Relaxed structures: YNi3Zn2

One point defect at a time was put into YNi3Zn2: Ni vacancy (12-fold site); Y interstitial; O interstitial. The perfect cell has 36 atoms. Its lattice was held, and the atoms relaxed.

A neutral Ni vacancy (12-fold site) in YNi3Zn2 (Cmmm), 36-atom cell, relaxed in r2SCAN:
{"group": "Amm2", "cell": {"a": 8.039, "b": 15.125, "c": 8.488}, "sites": [["Ni", "2a", 0, 0, 0.6612], ["Ni", "2b", 0.5, 0, 0.6735], ["Ni", "2b", 0.5, 0, 0.9952], ["Ni", "4c", 0.2483, 0, 0.8345], ["Ni", "4d", 0, 0.1668, 0.4948], ["Ni", "4d", 0, 0.1702, 0.1757], ["Ni", "4e", 0.5, 0.167, 0.4951], ["Ni", "4e", 0.5, 0.1689, 0.1736], ["Ni", "8f", 0.2493, 0.1652, 0.3322], ["Y", "2a", 0, 0, 0.3298], ["Y", "2b", 0.5, 0, 0.3335], ["Y", "4d", 0, 0.1606, 0.837], ["Y", "4e", 0.5, 0.1669, 0.8337], ["Zn", "8f", 0.2492, 0.2499, 0.5825], ["Zn", "8f", 0.2504, 0.0832, 0.0827], ["Zn", "8f", 0.2507, 0.0835, 0.5834]]}

A neutral Ni vacancy (12-fold site) in YNi3Zn2 (Cmmm), 36-atom cell, relaxed in PBEsol:
{"group": "Amm2", "cell": {"a": 8.011, "b": 15.041, "c": 8.425}, "sites": [["Ni", "2a", 0, 0, 0.0056], ["Ni", "2b", 0.5, 0, 0.6716], ["Ni", "2b", 0.5, 0, 0.9929], ["Ni", "4c", 0.2471, 0, 0.8321], ["Ni", "4d", 0, 0.1668, 0.1716], ["Ni", "4d", 0, 0.1704, 0.4911], ["Ni", "4e", 0.5, 0.1669, 0.1716], ["Ni", "4e", 0.5, 0.1685, 0.4936], ["Ni", "8f", 0.2495, 0.1654, 0.3343], ["Y", "2a", 0, 0, 0.3367], ["Y", "2b", 0.5, 0, 0.3335], ["Y", "4d", 0, 0.161, 0.8298], ["Y", "4e", 0.5, 0.1668, 0.8329], ["Zn", "8f", 0.2492, 0.0831, 0.584], ["Zn", "8f", 0.2494, 0.2499, 0.084], ["Zn", "8f", 0.2508, 0.0834, 0.0833]]}

A neutral Y interstitial in YNi3Zn2 (Cmmm), 36-atom cell, relaxed in r2SCAN:
{"group": "Amm2", "cell": {"a": 8.039, "b": 8.488, "c": 15.125}, "sites": [["Ni", "2a", 0, 0, 0.1709], ["Ni", "2a", 0, 0, 0.5005], ["Ni", "2a", 0, 0, 0.8364], ["Ni", "2b", 0.5, 0, 0.1573], ["Ni", "2b", 0.5, 0, 0.5268], ["Ni", "2b", 0.5, 0, 0.775], ["Ni", "8f", 0.2478, 0.1646, 0.1706], ["Ni", "8f", 0.2508, 0.1703, 0.4996], ["Ni", "8f", 0.2572, 0.1605, 0.8383], ["Y", "2b", 0.5, 0, 0.9303], ["Y", "4c", 0.2003, 0, 0.0187], ["Y", "4c", 0.2291, 0, 0.3324], ["Y", "4c", 0.2431, 0, 0.6644], ["Zn", "4d", 0, 0.2372, 0.5884], ["Zn", "4d", 0, 0.2438, 0.7524], ["Zn", "4d", 0, 0.2496, 0.9179], ["Zn", "4e", 0.5, 0.1805, 0.4107], ["Zn", "4e", 0.5, 0.2292, 0.2516], ["Zn", "4e", 0.5, 0.2426, 0.0827]]}

A neutral Y interstitial in YNi3Zn2 (Cmmm), 36-atom cell, relaxed in PBEsol:
{"group": "Amm2", "cell": {"a": 8.011, "b": 8.425, "c": 15.041}, "sites": [["Ni", "2a", 0, 0, 0.1569], ["Ni", "2a", 0, 0, 0.5279], ["Ni", "2a", 0, 0, 0.7751], ["Ni", "2b", 0.5, 0, 0.1709], ["Ni", "2b", 0.5, 0, 0.4999], ["Ni", "2b", 0.5, 0, 0.8368], ["Ni", "8f", 0.2418, 0.1603, 0.8387], ["Ni", "8f", 0.2491, 0.1696, 0.4997], ["Ni", "8f", 0.2522, 0.1644, 0.1702], ["Y", "2a", 0, 0, 0.9322], ["Y", "4c", 0.2574, 0, 0.6648], ["Y", "4c", 0.2719, 0, 0.3321], ["Y", "4c", 0.3011, 0, 0.0177], ["Zn", "4d", 0, 0.1792, 0.4101], ["Zn", "4d", 0, 0.2281, 0.2517], ["Zn", "4d", 0, 0.2427, 0.0827], ["Zn", "4e", 0.5, 0.2371, 0.5885], ["Zn", "4e", 0.5, 0.2436, 0.7525], ["Zn", "4e", 0.5, 0.25, 0.9178]]}

A neutral O interstitial in YNi3Zn2 (Cmmm), 36-atom cell, relaxed in r2SCAN:
{"group": "Amm2", "cell": {"a": 8.039, "b": 8.488, "c": 15.125}, "sites": [["Ni", "4c", 0.2423, 0, 0.1614], ["Ni", "4c", 0.2494, 0, 0.8322], ["Ni", "4c", 0.2497, 0, 0.4952], ["Ni", "4d", 0, 0.162, 0.4955], ["Ni", "4d", 0, 0.1684, 0.8233], ["Ni", "4d", 0, 0.1966, 0.1738], ["Ni", "4e", 0.5, 0.156, 0.1631], ["Ni", "4e", 0.5, 0.1584, 0.8324], ["Ni", "4e", 0.5, 0.1591, 0.4945], ["O", "2a", 0, 0, 0.1252], ["Y", "2a", 0, 0, 0.3339], ["Y", "2a", 0, 0, 0.6597], ["Y", "2a", 0, 0, 0.9857], ["Y", "2b", 0.5, 0, 0.3287], ["Y", "2b", 0.5, 0, 0.6633], ["Y", "2b", 0.5, 0, 0.9971], ["Zn", "8f", 0.2492, 0.2498, 0.9133], ["Zn", "8f", 0.2553, 0.246, 0.58], ["Zn", "8f", 0.2587, 0.2485, 0.7474]]}

A neutral O interstitial in YNi3Zn2 (Cmmm), 36-atom cell, relaxed in PBEsol:
{"group": "Amm2", "cell": {"a": 8.011, "b": 8.425, "c": 15.041}, "sites": [["Ni", "4c", 0.2417, 0, 0.1618], ["Ni", "4c", 0.2489, 0, 0.832], ["Ni", "4c", 0.2496, 0, 0.4952], ["Ni", "4d", 0, 0.1621, 0.4954], ["Ni", "4d", 0, 0.1685, 0.8237], ["Ni", "4d", 0, 0.1974, 0.1736], ["Ni", "4e", 0.5, 0.1556, 0.1629], ["Ni", "4e", 0.5, 0.1581, 0.8326], ["Ni", "4e", 0.5, 0.1595, 0.4948], ["O", "2a", 0, 0, 0.1248], ["Y", "2a", 0, 0, 0.3332], ["Y", "2a", 0, 0, 0.6598], ["Y", "2a", 0, 0, 0.9854], ["Y", "2b", 0.5, 0, 0.3291], ["Y", "2b", 0.5, 0, 0.6632], ["Y", "2b", 0.5, 0, 0.997], ["Zn", "8f", 0.2493, 0.2499, 0.9133], ["Zn", "8f", 0.2548, 0.2463, 0.5801], ["Zn", "8f", 0.2591, 0.2486, 0.7475]]}
